Relaxed surfaces of Mn2GeO4 (Pbam)

Miller indices refer to the conventional cell with roughly a = 5.3 Å, b = 9.4 Å, c = 3.0 Å. A slab's termination, or an adsorbate's site, needn't be the most stable one. Unless it was free, the lattice is the bulk crystal's, which may come from another functional.

A (111) slab (20 Ge, 40 Mn and 80 O atoms), relaxed in r2SCAN+U:
140
Lattice="10.725 0 0 -5.1412 10.8855 0 0 0 25.7497" pbc="T T F"
O 7.192 0.263 7.131
O 4.621 5.706 7.131
O 7.19 3.088 7.434
O 4.619 8.53 7.434
Mn 0.458 3.21 7.461
O 2.47 3.296 7.524
Mn -2.112 8.653 7.461
O -0.101 8.739 7.524
O 1.052 1.142 7.593
Mn 5.287 3.782 7.579
O -1.518 6.585 7.593
Mn 2.717 9.224 7.579
Ge 7.971 1.57 8.044
O 4.554 1.725 7.951
Ge 5.4 7.013 8.044
O 1.983 7.168 7.951
Ge 2.763 1.575 8.098
Mn 8.43 4.662 8.111
Ge 0.192 7.018 8.098
Mn 5.859 10.104 8.111
Mn 2.831 5.223 8.265
Mn 0.26 10.666 8.265
O 9.455 2.656 8.402
O 6.885 8.099 8.402
O 0.442 5.071 8.463
O -2.129 10.514 8.463
O 9.189 0.099 8.849
O 6.619 5.542 8.849
O 4.45 4.135 9.594
O 1.879 9.578 9.594
O 7.227 1.463 9.743
O 4.656 6.905 9.743
Mn 0.109 1.573 9.776
Mn -2.461 7.015 9.776
O 2.474 1.693 9.918
O -0.097 7.135 9.918
Mn 5.251 2.175 10.073
Mn 2.68 7.618 10.073
O -1.649 5.038 10.223
O -4.219 10.481 10.223
Ge 0.213 5.257 10.379
Ge 5.623 5.32 10.432
Ge -2.357 10.7 10.379
Ge 3.053 10.763 10.432
O 4.631 0.095 10.476
O 2.06 5.538 10.476
Mn 8.485 3.073 10.752
Mn 5.915 8.516 10.752
O 0.414 3.432 10.933
Mn 2.8 3.559 10.92
O -2.157 8.875 10.933
Mn 0.23 9.002 10.92
O 6.557 3.831 11.219
O 3.987 9.274 11.219
O 9.342 1.136 11.262
O 6.771 6.579 11.262
O 4.41 2.51 12.048
O 1.839 7.953 12.048
O 4.646 5.24 12.108
O 2.075 10.683 12.108
Mn 0.221 0.094 12.332
O 2.536 0.108 12.29
Mn -2.35 5.537 12.332
O -0.035 5.551 12.29
Mn 5.278 0.565 12.526
Mn 2.708 6.008 12.526
O -1.632 3.521 12.795
O -4.203 8.964 12.795
Ge 0.221 3.724 12.875
Ge 5.584 3.724 12.875
Ge -2.349 9.167 12.875
Ge 3.013 9.167 12.875
O 2.074 3.927 12.955
O -0.496 9.37 12.955
Mn 8.46 1.44 13.223
Mn 5.889 6.883 13.223
Mn 2.792 1.911 13.417
Mn 0.222 7.354 13.417
O 0.478 1.897 13.46
O -2.093 7.34 13.46
O 6.522 2.208 13.642
O 3.951 7.651 13.642
O 6.758 4.938 13.702
O 4.187 10.381 13.702
O 4.396 0.869 14.488
O 4.61 3.617 14.531
O 1.826 6.312 14.488
O 2.04 9.06 14.531
Mn 8.367 3.889 14.83
O 0.029 4.016 14.817
Mn 5.797 9.332 14.83
O -2.542 9.459 14.817
Mn 2.682 4.375 14.998
Mn 0.112 9.818 14.998
O 9.107 1.91 15.274
Ge 5.544 2.128 15.318
O 6.537 7.353 15.274
Ge 2.973 7.571 15.318
Ge 0.229 2.191 15.37
Ge -2.341 7.633 15.37
O 2.091 2.41 15.527
O -0.479 7.853 15.527
Mn 5.917 5.273 15.677
Mn 3.346 10.715 15.677
O 0.54 0.313 15.832
O -2.031 5.756 15.832
Mn 2.904 0.433 15.973
O 6.511 0.543 16.007
Mn 0.333 5.875 15.973
O 3.941 5.986 16.007
O 6.717 3.313 16.156
O 4.147 8.756 16.156
O 4.549 1.906 16.901
O 1.978 7.349 16.901
O 0 2.377 17.287
O 1.712 4.792 17.347
O -2.57 7.82 17.287
O -0.858 10.234 17.347
Mn 8.337 2.225 17.484
Mn 5.766 7.668 17.484
Mn 2.738 2.786 17.639
Mn 0.167 8.229 17.639
Ge 0.25 0.43 17.651
Ge 5.767 0.435 17.706
Ge -2.32 5.873 17.651
Ge 3.196 5.878 17.706
O 9.184 0.28 17.798
O 6.614 5.723 17.798
O 1.961 0.863 18.157
Mn 5.88 3.666 18.17
O 8.698 4.152 18.225
O -0.61 6.306 18.157
Mn 3.31 9.109 18.17
O 6.127 9.595 18.225
Mn -0.016 4.238 18.288
O 3.978 4.36 18.315
Mn -2.587 9.681 18.288
O 1.407 9.803 18.315
O 6.547 1.742 18.619
O 3.976 7.185 18.619

A (101) slab (16 Ge, 32 Mn and 64 O atoms), relaxed in r2SCAN+U:
112
Lattice="9.3518 0 0 0 12.0386 0 0 0 24.6509" pbc="T T F"
O 6.274 0.836 7.478
O 5.1 3.329 7.463
O 6.274 6.855 7.478
O 5.1 9.348 7.463
Mn 3.273 4.102 7.775
Mn 3.273 10.121 7.775
O 2.966 2.004 7.945
Mn 6.386 4.857 7.935
O 2.966 8.023 7.945
Mn 6.386 10.877 7.935
Ge 4.771 1.621 8.023
Ge 4.771 7.64 8.023
O 7.816 3.403 8.589
O 4.131 5.806 8.61
O 9.105 5.785 8.631
O 7.817 9.422 8.589
O 4.131 11.825 8.61
O 9.105 11.805 8.631
Mn 1.68 0.615 8.87
Mn 7.787 1.302 8.933
Mn 1.68 6.635 8.87
Mn 7.787 7.322 8.933
O 1.782 4.393 9.175
O 1.782 10.412 9.175
Ge 9.32 4.095 9.259
Ge 9.32 10.114 9.259
O 0.505 2.228 9.835
O 0.505 8.247 9.835
O 4.998 1.866 9.852
O 4.998 7.885 9.852
O 6.327 5.465 10.054
O 6.327 11.484 10.054
Mn 2.876 2.811 10.293
Mn 2.876 8.83 10.293
Ge 4.595 0.05 10.431
Ge 4.595 6.07 10.431
Mn 6.275 3.413 10.504
Mn 6.275 9.432 10.503
O 2.841 0.695 10.789
O 2.841 6.714 10.788
O 4.137 4.347 11.147
O 8.995 4.286 11.063
O 8.995 10.305 11.063
O 4.137 10.366 11.147
O 7.609 1.862 11.196
O 7.609 7.881 11.196
Mn 1.664 5.18 11.63
Mn 1.664 11.199 11.63
Ge 9.337 2.435 11.652
Mn 7.634 5.77 11.733
Ge 9.337 8.454 11.652
Mn 7.634 11.79 11.733
O 1.709 3.064 12.076
O 1.709 9.083 12.076
O 5.04 0.414 12.281
O 5.04 6.433 12.281
O 0.364 0.7 12.37
O 0.364 6.72 12.37
O 6.385 4.069 12.575
O 6.385 10.089 12.575
Mn 2.958 1.363 12.918
Mn 2.958 7.383 12.918
Mn 6.34 1.953 13.021
Ge 4.661 4.699 12.999
Mn 6.34 7.973 13.021
Ge 4.661 10.718 12.998
O 8.813 2.787 13.504
O 2.933 5.272 13.455
O 8.813 8.806 13.504
O 2.933 11.291 13.455
O 4.32 2.847 13.588
O 4.319 8.867 13.588
O 7.516 0.419 13.862
O 7.516 6.438 13.862
Mn 1.599 3.721 14.147
Mn 1.599 9.74 14.147
Ge 9.271 1.064 14.22
Ge 9.271 7.083 14.22
Mn 7.552 4.323 14.358
Mn 7.552 10.342 14.358
O 1.651 1.669 14.597
O 1.651 7.688 14.597
O 5.181 4.905 14.816
O 0.322 5.267 14.799
O 5.181 10.925 14.816
O 0.322 11.287 14.799
Ge 4.645 3.039 15.392
Ge 4.645 9.058 15.392
O 6.458 2.741 15.476
O 6.458 8.76 15.476
Mn 3.111 5.831 15.718
Mn 3.111 11.85 15.718
Mn 6.356 0.499 15.781
Mn 6.356 6.518 15.781
O 4.429 1.348 16.02
O 8.807 1.328 16.041
O 8.807 7.347 16.041
O 4.429 7.367 16.02
O 3.141 3.731 16.061
O 3.141 9.75 16.062
Ge 0.095 5.512 16.628
Ge 0.095 11.532 16.627
Mn 1.71 2.276 16.716
O 7.642 5.13 16.706
Mn 1.711 8.296 16.716
O 7.642 11.149 16.706
Mn 7.949 3.031 16.876
Mn 7.949 9.051 16.876
O 1.598 0.278 17.172
O 0.424 3.805 17.188
O 1.598 6.298 17.173
O 0.424 9.824 17.188

A (011) slab (16 Ge, 32 Mn and 64 O atoms), relaxed in r2SCAN+U:
112
Lattice="5.2507 0 0 0 19.6079 0 0 0 25.1508" pbc="T T F"
O 3.236 6.688 7.131
O 3.236 16.492 7.131
O 2.306 3.644 7.151
O 2.307 13.447 7.151
Mn 2.982 1.683 7.301
Mn 2.983 11.488 7.3
O 1.41 0.536 7.691
O 1.411 10.341 7.692
Ge 2.642 5.183 7.802
O 4.037 9.549 7.834
Ge 2.642 14.987 7.802
O 4.036 19.353 7.835
Mn 2.342 8.476 7.992
Mn 2.341 18.279 7.992
Mn 4.826 7.119 8.486
Mn 4.825 16.924 8.486
O 4.515 2.202 8.613
O 4.516 12.006 8.613
Ge 0.052 0.498 8.888
O 1.269 5.711 8.88
Ge 0.053 10.302 8.888
O 1.269 15.515 8.88
O 3.783 5.015 9.233
O 3.783 14.819 9.233
Mn 0.278 3.777 9.453
O 0.691 8.583 9.485
Mn 0.278 13.581 9.454
O 0.691 18.387 9.485
O 3.272 7.451 9.956
O 3.272 17.255 9.956
Mn 2.989 2.367 10.07
Mn 2.989 12.17 10.07
O 1.195 1.319 10.346
O 1.195 11.123 10.346
Ge 2.601 5.818 10.542
Ge 2.601 15.622 10.542
O 4.038 0.501 10.647
O 4.038 10.305 10.647
O 1.888 4.119 10.883
Mn 2.294 9.129 10.923
O 1.888 13.923 10.883
Mn 2.293 18.933 10.923
Mn 4.926 7.867 11.343
Mn 4.926 17.671 11.343
O 4.528 3.012 11.383
O 4.528 12.816 11.383
O 1.38 6.608 11.746
O 1.38 16.412 11.747
Ge 5.245 1.316 11.834
Ge 5.245 11.12 11.834
O 3.794 5.812 12.016
O 3.794 15.616 12.016
Mn 0.301 4.643 12.347
Mn 0.301 14.447 12.347
O 0.708 9.481 12.385
O 0.708 19.285 12.384
Mn 2.927 3.351 12.804
O 3.334 8.317 12.766
Mn 2.926 13.155 12.804
O 3.334 18.121 12.766
O 1.168 2.182 13.135
O 1.168 11.986 13.135
Ge 2.619 6.678 13.317
Ge 2.619 16.482 13.317
O 4.005 1.387 13.404
O 4.005 11.191 13.404
Mn 2.301 0.127 13.807
O 1.903 4.982 13.768
Mn 2.301 9.931 13.808
O 1.903 14.786 13.768
Mn 4.919 8.669 14.228
Mn 4.919 18.473 14.228
O 4.513 3.875 14.268
O 4.513 13.679 14.268
O 1.413 7.493 14.503
O 1.412 17.297 14.503
Ge 5.226 2.176 14.608
Ge 5.226 11.98 14.608
O 3.82 6.675 14.805
O 3.82 16.479 14.805
Mn 0.364 5.628 15.081
Mn 0.363 15.432 15.081
O 0.647 0.544 15.195
O 0.647 10.348 15.195
Mn 2.903 4.217 15.697
O 3.317 9.215 15.666
Mn 2.904 14.021 15.697
O 3.316 19.019 15.666
O 1.158 2.979 15.918
O 1.158 12.784 15.918
O 3.894 2.283 16.271
Ge 2.678 7.497 16.263
O 3.895 12.087 16.271
Ge 2.677 17.301 16.263
O 1.89 5.792 16.538
O 1.89 15.596 16.538
Mn 2.2 0.875 16.664
Mn 2.2 10.679 16.664
Mn 4.967 9.323 17.158
Mn 4.967 19.127 17.159
Ge 0.016 2.811 17.348
O 1.411 8.249 17.316
Ge 0.017 12.615 17.348
O 1.411 18.053 17.316
O 4.036 7.458 17.459
O 4.035 17.262 17.46
Mn 0.358 6.311 17.85
Mn 0.357 16.115 17.85
O 0.611 1.306 18.02
O 4.932 4.351 18
O 0.611 11.11 18.02
O 4.932 14.155 18

A (021) slab (12 Ge, 24 Mn and 48 O atoms), relaxed in r2SCAN+U:
84
Lattice="5.2507 0 0 0 11.0501 0 0 0 28.7954" pbc="T T F"
O 4.702 2.004 7.152
O 3.175 7.529 7.152
O 3.672 4.622 7.337
O 4.204 10.147 7.337
Mn 0.311 3.759 7.757
Mn 2.315 9.284 7.757
Ge 4.997 0.503 7.994
Ge 2.879 6.028 7.994
Mn 3.099 2.844 8.31
O 1.274 5.394 8.332
Mn 4.777 8.369 8.31
O 1.352 10.919 8.332
O 1.471 2.406 9.336
O 1.155 7.931 9.336
O 4.277 1.002 9.611
O 3.599 6.527 9.611
O 4.477 3.733 9.755
O 3.399 9.258 9.755
Mn 2.363 0.254 10.143
Mn 0.263 5.779 10.143
Ge 0.157 2.397 10.64
Ge 2.469 7.922 10.64
Mn 2.971 4.481 11.045
Mn 4.905 10.006 11.045
O 0.836 0.886 11.484
O 1.79 6.411 11.484
O 1.236 3.568 11.736
O 1.39 9.093 11.736
O 4.134 2.711 12.137
O 3.742 8.236 12.137
O 4.481 5.36 12.226
O 3.395 10.885 12.226
Mn 2.37 1.712 12.792
Mn 0.255 7.237 12.792
Ge 0.014 3.922 13.16
Ge 2.612 9.447 13.16
Mn 4.974 0.607 13.481
Mn 2.902 6.132 13.481
O 0.761 2.458 14.074
O 1.864 7.984 14.074
O 1.182 5.1 14.162
O 1.443 10.625 14.162
O 4.068 4.306 14.633
O 3.808 9.831 14.633
O 3.386 1.423 14.722
O 4.49 6.948 14.722
Mn 2.349 3.275 15.315
Mn 0.277 8.8 15.315
Ge 5.237 5.485 15.636
Ge 2.639 11.01 15.636
Mn 4.996 2.169 16.004
Mn 2.88 7.694 16.004
O 0.77 4.047 16.569
O 1.856 9.572 16.569
O 1.509 1.17 16.658
O 1.116 6.695 16.658
O 3.861 0.313 17.06
O 4.015 5.838 17.06
O 3.461 2.996 17.311
O 4.415 8.521 17.311
Mn 2.279 4.925 17.75
Mn 0.346 10.45 17.75
Ge 2.782 1.484 18.156
Ge 5.094 7.009 18.156
Mn 4.988 3.628 18.652
Mn 2.888 9.153 18.652
O 1.852 0.148 19.04
O 0.774 5.673 19.04
O 1.652 2.88 19.184
O 0.973 8.405 19.184
O 4.096 1.476 19.459
O 3.78 7.001 19.459
Mn 0.474 1.038 20.486
O 3.977 4.012 20.463
Mn 2.152 6.563 20.486
O 3.899 9.537 20.463
Ge 2.371 3.378 20.801
Ge 0.254 8.903 20.801
Mn 2.936 0.122 21.038
Mn 4.94 5.647 21.038
O 1.578 4.784 21.458
O 1.047 10.309 21.458
O 2.076 1.877 21.643
O 0.549 7.402 21.643
